Relaxed point defects in BaGaBO3F2 (P63/m)

Each is one defect in a periodic cell, named by the atoms that it adds and removes. Nearby atoms may have rearranged, and its site needn't be the most stable one. Unless it was free, the lattice is the bulk crystal's, which may come from another functional.

One O vacancy (B14Ba14F28Ga14O41), relaxed in r2SCAN:
111
Lattice="-2.4471 4.2385 9.5788 7.3413 -4.2385 9.5788 19.5767 0 9.5788" pbc="T T T"
Ba 4.899 -0.024 4.794
F 2.447 1.429 5.254
B 7.341 -1.414 7.172
O 5.972 -1.317 7.186
O 10.865 -1.305 7.16
O 3.218 -0.271 7.211
O 8.111 -0.278 7.175
O 13.004 -0.268 7.193
Ga 2.449 1.416 7.199
Ga 7.342 1.413 7.186
O 0.598 1.595 7.202
O 5.496 1.597 7.189
O -1.372 2.925 7.164
F 9.789 -2.805 9.107
F 7.349 1.397 9.14
F 2.447 1.423 9.157
Ba 4.889 0.001 9.585
Ba 9.793 -0.015 9.56
Ba 14.676 -0.003 9.579
F -0.03 2.921 9.936
F 7.353 -1.418 10.025
F 12.224 -1.425 10.022
F 4.918 2.814 10.015
B 9.869 -3.128 11.975
O 11.226 -2.988 11.976
B 14.699 -2.834 11.972
O 9.096 -2.015 11.971
O 14.088 -1.604 11.973
Ga 7.323 -1.479 11.973
O 18.993 -1.527 11.973
Ga 12.239 -1.423 11.973
Ga 17.143 -1.407 11.972
O 6.598 0.234 11.972
O 11.452 0.262 11.974
O 16.329 0.261 11.973
O 3.791 1.326 11.973
O 8.733 1.281 11.973
O 13.59 1.31 11.977
B 2.41 1.428 11.975
B 7.361 1.376 11.973
B 12.221 1.407 11.974
B 17.11 1.388 11.973
O 1.802 2.649 11.975
O 6.76 2.612 11.973
Ga 4.905 2.808 11.973
Ga -0.042 3.139 11.975
F 7.353 -1.418 13.919
F 12.226 -1.423 13.926
F 17.139 -1.412 13.933
F 4.912 2.813 13.931
F 9.761 2.833 13.922
F 21.996 -1.321 14.015
Ba 17.14 -4.227 14.366
Ba 4.888 0 14.355
Ba 9.797 -0.011 14.386
Ba 14.674 -0.001 14.364
Ba 19.561 -0.008 14.445
F 14.687 -2.821 14.809
F 19.569 -2.803 14.833
F 2.442 1.414 14.808
F 7.347 1.408 14.787
F 12.228 1.413 14.792
F 17.129 1.406 14.8
O 8.111 -0.274 16.741
Ga 7.346 1.417 16.739
Ga 12.234 1.426 16.744
O 5.495 1.589 16.74
O 10.385 1.597 16.743
B 9.788 2.834 16.749
O 13.311 2.936 16.746
Ga 19.577 -2.817 16.796
Ga 24.461 -2.822 16.763
O 17.726 -2.645 16.788
O 22.617 -2.641 16.769
B 7.34 -1.409 16.762
B 12.238 -1.406 16.767
B 17.126 -1.41 16.778
B 22.02 -1.404 16.783
O 10.868 -1.309 16.778
O 15.757 -1.311 16.771
O 20.65 -1.303 16.799
O 13.004 -0.267 16.755
O 17.896 -0.272 16.766
Ga 17.123 1.415 16.755
O 15.278 1.597 16.752
B 14.677 2.832 16.751
F 19.566 -2.833 18.745
F 24.471 -2.825 18.72
F 12.236 1.422 18.704
F 17.121 1.429 18.71
Ba 4.878 0 19.086
Ba 9.796 -0.02 19.154
Ba 14.683 0.007 19.154
Ba 19.577 0.085 19.22
F 17.097 -1.406 19.601
F 22.025 -1.418 19.601
F 14.692 2.829 19.59
O 13.624 1.315 21.549
O 25.821 -2.974 21.55
O 18.963 -1.595 21.551
O 23.871 -1.608 21.554
Ga 17.118 -1.406 21.551
Ga 22.018 -1.417 21.555
O 11.495 0.262 21.551
O 16.45 0.332 21.552
O 21.247 0.266 21.556
B 17.194 1.493 21.552
O 18.561 1.487 21.554
F 22.027 -1.416 23.51
Ba 19.569 0.085 23.898
O 22.793 -0.27 26.342
